Relaxed structures: C2/c SrSiO3(10-1) on R-3m NiBr2(0001)

1 cell of SrSiO3(10-1) on 8 of NiBr2(0001), with [010] along [11-20]; the film is strained by +2.3% and −3.6% in the plane and +0.4% along its normal. The learned potential PET-MAD placed the film on the substrate, for up to three pairs of terminations. DFT then relaxed up to 6 Å on each side of the interface, with the rest of the substrate held and the rest of the film rigid, and the same atoms of each slab alone.

The interface (48 Br, 24 Ni, 72 O, 24 Si and 24 Sr atoms), relaxed in r2SCAN+rVV10:
192
Lattice="7.2858 0 0 0 12.6193 0 0 0 50.4" pbc="T T F"
Br 0 0 6.826
Br 3.643 0 6.826
Br 1.821 3.155 6.826
Br 5.464 3.155 6.826
Br 0 6.31 6.826
Br 3.643 6.31 6.826
Br 1.821 9.464 6.826
Br 5.464 9.464 6.826
Ni 1.821 1.052 8.245
Ni 5.464 1.052 8.245
Ni 0 4.206 8.245
Ni 3.643 4.206 8.245
Ni 1.821 7.361 8.245
Ni 5.464 7.361 8.245
Ni 0 10.516 8.245
Ni 3.643 10.516 8.245
Br 0 2.103 9.664
Br 3.643 2.103 9.664
Br 1.821 5.258 9.664
Br 5.464 5.258 9.664
Br 0 8.413 9.664
Br 3.643 8.413 9.664
Br 1.821 11.568 9.664
Br 5.464 11.568 9.664
Br 1.821 1.052 12.897
Br 5.464 1.052 12.897
Br 0 4.206 12.897
Br 3.643 4.206 12.897
Br 1.821 7.361 12.897
Br 5.464 7.361 12.897
Br 0 10.516 12.897
Br 3.643 10.516 12.897
Ni 0 2.103 14.316
Ni 3.643 2.103 14.316
Ni 1.821 5.258 14.316
Ni 5.464 5.258 14.316
Ni 0 8.413 14.316
Ni 3.643 8.413 14.316
Ni 1.821 11.568 14.316
Ni 5.464 11.568 14.316
Br 0 0 15.735
Br 3.643 0 15.735
Br 1.821 3.155 15.735
Br 5.464 3.155 15.735
Br 0 6.31 15.735
Br 3.643 6.31 15.735
Br 1.821 9.464 15.735
Br 5.464 9.464 15.735
Br 3.647 2.1 19
Br 7.273 2.103 18.998
Br 1.819 5.26 18.995
Br 5.465 5.26 18.999
Br 0.016 8.401 18.981
Br 3.636 8.394 18.954
Br 1.822 11.575 18.981
Br 5.471 11.59 18.985
Ni 0.012 -0.001 20.408
Ni 1.815 3.153 20.418
Ni 5.46 3.165 20.421
Ni 0.006 6.303 20.414
Ni 3.64 6.31 20.405
Ni 1.835 9.461 20.388
Ni 5.463 9.468 20.365
Ni 3.634 12.613 20.418
Br 1.816 1.056 21.829
Br 3.628 4.201 21.83
Br 7.283 4.21 21.837
Br 5.463 7.408 21.793
Br 0.012 10.517 21.823
Br 3.66 10.483 21.771
Br 5.458 1.052 21.857
Br 1.832 7.364 21.852
O 5.266 5.6 24.221
O 3.228 12.069 24.241
Sr 4.49 1.248 25.201
Sr 4.112 7.529 25.154
Si 5.819 4.843 25.476
Si 2.761 11.189 25.453
O 0.191 4.933 25.687
O 3.148 9.657 25.714
O 1.109 11.223 25.717
O 5.475 3.326 25.855
O 6.591 0.583 25.975
O 2.011 6.899 25.956
Si 1.212 5.75 26.695
Si 0.103 12.059 26.72
Sr 0.534 2.617 26.807
O 5.184 5.696 26.798
Sr 0.795 8.93 26.798
O 3.412 11.972 26.813
O 3.116 1.861 27.387
O 5.508 8.188 27.363
O 1.952 4.653 27.589
O 6.657 10.967 27.626
O 1.118 0.259 27.784
O 0.207 6.565 27.772
Si 2.772 0.395 27.928
Si 5.84 6.722 27.915
Sr 4.179 3.88 28.253
Sr 4.44 10.188 28.259
O 6.758 3.072 28.897
O 1.864 9.371 28.89
O 5.452 6.145 29.347
O 3.158 12.43 29.357
Sr 0.729 5.188 29.94
Sr 0.602 11.495 29.947
Si 6.413 2.354 30.273
Si 2.204 8.664 30.273
O 4.756 2.475 30.462
O 3.861 8.786 30.462
O 2.969 4.346 30.595
O 5.647 10.659 30.598
O 6.798 0.874 30.677
O 1.817 7.186 30.683
Sr 4.308 0.127 31.497
Si 3.723 3.283 31.497
O 7.065 3.282 31.498
Sr 4.31 6.437 31.498
O 1.554 9.594 31.498
Si 4.895 9.592 31.497
O 6.797 5.69 32.311
O 1.825 12.003 32.313
O 2.969 2.218 32.398
O 5.649 8.526 32.396
O 4.756 4.091 32.532
O 3.862 10.398 32.534
Si 6.413 4.212 32.721
Si 2.205 10.524 32.722
Sr 0.595 7.694 33.048
Sr 0.739 1.385 33.05
O 5.478 0.492 33.66
O 3.138 6.805 33.66
O 6.78 3.521 34.106
O 1.836 9.835 34.107
Sr 4.237 2.628 34.716
Sr 4.381 8.937 34.718
Si 2.771 6.111 35.044
Si 5.846 12.421 35.045
O 1.114 6.233 35.233
O 0.218 12.543 35.233
O 2.005 1.797 35.369
O 3.155 4.632 35.448
O 6.612 8.103 35.367
O 5.46 10.944 35.454
Si 1.252 0.731 36.268
O 5.197 0.733 36.269
Sr 0.665 3.884 36.268
Si 0.08 7.04 36.268
O 3.422 7.039 36.269
Sr 0.667 10.194 36.269
O 5.468 3.141 37.084
O 3.154 9.447 37.083
O 6.612 5.976 37.169
O 2.006 12.284 37.167
O 0.219 1.537 37.305
O 1.113 7.848 37.303
Si 5.848 1.662 37.493
Si 2.771 7.969 37.492
Sr 4.382 5.143 37.821
Sr 4.237 11.451 37.819
O 1.812 4.206 38.419
O 6.804 10.523 38.421
O 5.506 0.957 38.874
O 3.109 7.263 38.873
Sr 0.793 0.133 39.517
Sr 0.539 6.442 39.516
Si 2.203 3.624 39.846
Si 6.417 9.936 39.847
O 3.855 3.764 39.988
O 4.764 10.072 39.99
O 5.604 5.668 40.168
O 3.011 11.972 40.166
O 1.857 2.155 40.38
O 6.765 8.466 40.375
Sr 4.438 1.398 40.966
O 1.558 4.653 40.969
Sr 4.179 7.705 40.964
O 7.061 10.964 40.972
Si 4.861 4.577 41.065
Si 3.758 10.886 41.065
O 5.651 3.424 41.801
O 2.971 9.734 41.806
O 1.823 6.97 42.048
O 6.798 0.66 42.055
O 3.858 5.411 42.072
O 4.758 11.724 42.07
Si 2.204 5.441 42.34
Si 6.412 11.751 42.342
Sr 0.482 2.797 42.537
Sr 0.854 9.107 42.534
O 1.717 4.576 43.549
O 6.895 10.881 43.551

The strained slab of C2/c SrSiO3(10-1) alone (72 O, 24 Si and 24 Sr atoms), relaxed in r2SCAN+rVV10:
120
Lattice="7.2858 0 0 0 12.6193 0 0 0 33.6" pbc="T T F"
O 5.332 5.713 7.134
O 3.29 12.03 7.134
Sr 4.493 1.24 8.132
Sr 4.137 7.548 8.131
Si 5.842 4.883 8.36
Si 2.786 11.194 8.357
O 0.211 4.939 8.616
O 1.131 11.247 8.616
O 5.476 3.356 8.682
O 3.155 9.667 8.675
O 6.606 0.601 8.889
O 2.024 6.911 8.89
Si 1.223 5.762 9.625
Si 0.121 12.071 9.625
Sr 0.535 2.634 9.719
O 5.203 5.691 9.718
Sr 0.809 8.944 9.719
O 3.426 12 9.717
O 3.124 1.878 10.303
O 5.506 8.188 10.303
O 1.961 4.665 10.523
O 6.668 10.975 10.523
O 1.129 0.268 10.697
O 0.215 6.578 10.698
Si 2.781 0.409 10.84
Si 5.849 6.72 10.841
Sr 4.185 3.896 11.172
Sr 4.444 10.206 11.172
O 6.76 3.075 11.812
O 1.869 9.383 11.812
O 5.459 6.133 12.269
O 3.17 12.44 12.268
Sr 0.737 5.195 12.861
Sr 0.608 11.505 12.861
Si 6.42 2.363 13.193
Si 2.21 8.673 13.193
O 4.763 2.485 13.382
O 3.867 8.795 13.382
O 2.975 4.355 13.515
O 5.654 10.668 13.517
O 6.804 0.883 13.597
O 1.823 7.195 13.602
Sr 4.315 0.136 14.417
Si 3.729 3.292 14.417
O 7.071 3.291 14.417
Sr 4.316 6.446 14.417
O 1.56 9.603 14.417
Si 4.901 9.601 14.417
O 6.803 5.699 15.231
O 1.832 12.012 15.232
O 2.975 2.227 15.317
O 5.655 8.535 15.315
O 4.763 4.1 15.451
O 3.868 10.407 15.453
Si 6.42 4.221 15.641
Si 2.211 10.533 15.642
Sr 0.745 1.394 15.97
Sr 0.601 7.703 15.967
O 5.484 0.501 16.58
O 3.144 6.814 16.58
O 6.786 3.53 17.026
O 1.842 9.844 17.027
Sr 4.244 2.637 17.636
Sr 4.387 8.945 17.637
Si 2.777 6.12 17.964
Si 5.853 12.43 17.964
O 1.12 6.242 18.153
O 0.224 12.553 18.153
O 2.011 1.806 18.289
O 6.618 8.112 18.286
O 3.161 4.641 18.368
O 5.466 10.953 18.373
Si 1.258 0.74 19.188
O 5.203 0.742 19.189
Sr 0.672 3.893 19.188
Si 0.086 7.049 19.188
O 3.428 7.048 19.189
Sr 0.673 10.203 19.189
O 5.474 3.15 20.003
O 3.161 9.456 20.002
O 6.618 5.985 20.088
O 2.012 12.293 20.087
O 0.225 1.546 20.224
O 1.12 7.857 20.223
Si 5.854 1.671 20.413
Si 2.777 7.978 20.412
Sr 4.388 5.152 20.741
Sr 4.244 11.46 20.738
O 1.818 4.215 21.339
O 6.81 10.532 21.34
O 5.512 0.966 21.793
O 3.115 7.272 21.792
Sr 0.799 0.141 22.436
Sr 0.546 6.451 22.435
Si 2.209 3.633 22.765
Si 6.424 9.945 22.767
O 3.861 3.773 22.907
O 4.771 10.081 22.91
O 5.61 5.677 23.088
O 3.017 11.981 23.086
O 1.863 2.164 23.299
O 6.772 8.475 23.295
Sr 4.444 1.407 23.886
O 1.564 4.662 23.889
Sr 4.185 7.714 23.884
O 7.068 10.973 23.892
Si 4.867 4.586 23.985
Si 3.764 10.895 23.985
O 5.657 3.433 24.721
O 2.977 9.743 24.725
O 6.804 0.669 24.975
O 3.865 5.42 24.992
O 1.83 6.979 24.967
O 4.764 11.733 24.99
Si 2.211 5.45 25.26
Si 6.418 11.76 25.262
Sr 0.488 2.806 25.457
Sr 0.86 9.116 25.454
O 1.723 4.585 26.468
O 6.901 10.89 26.47
